Relaxed crystal structures

Sc6Co5Ru (Immm), relaxed in r2SCAN:
{"group": "Immm", "cell": {"a": 4.441, "b": 6.33, "c": 13.337}, "sites": [["Sc", "4g", 0, 0.2496, 0], ["Sc", "8l", 0, 0.2501, 0.3333], ["Co", "2b", 0, 0.5, 0.5], ["Co", "4i", 0, 0, 0.167], ["Co", "4j", 0.5, 0, 0.3328], ["Ru", "2c", 0.5, 0.5, 0]]}

Sc2CoZn (Fm-3m), relaxed in r2SCAN:
{"group": "Fm-3m", "cell": {"a": 6.495}, "sites": [["Sc", "8c", 0.25, 0.25, 0.25], ["Co", "4a", 0, 0, 0], ["Zn", "4b", 0.5, 0.5, 0.5]]}

Sc2Co3Be (R-3m), relaxed in r2SCAN:
{"group": "R-3m", "cell": {"a": 4.841, "c": 11.927}, "sites": [["Sc", "6c", 0, 0, 0.3781], ["Co", "9d", 0.5, 0, 0.5], ["Be", "3a", 0, 0, 0]]}
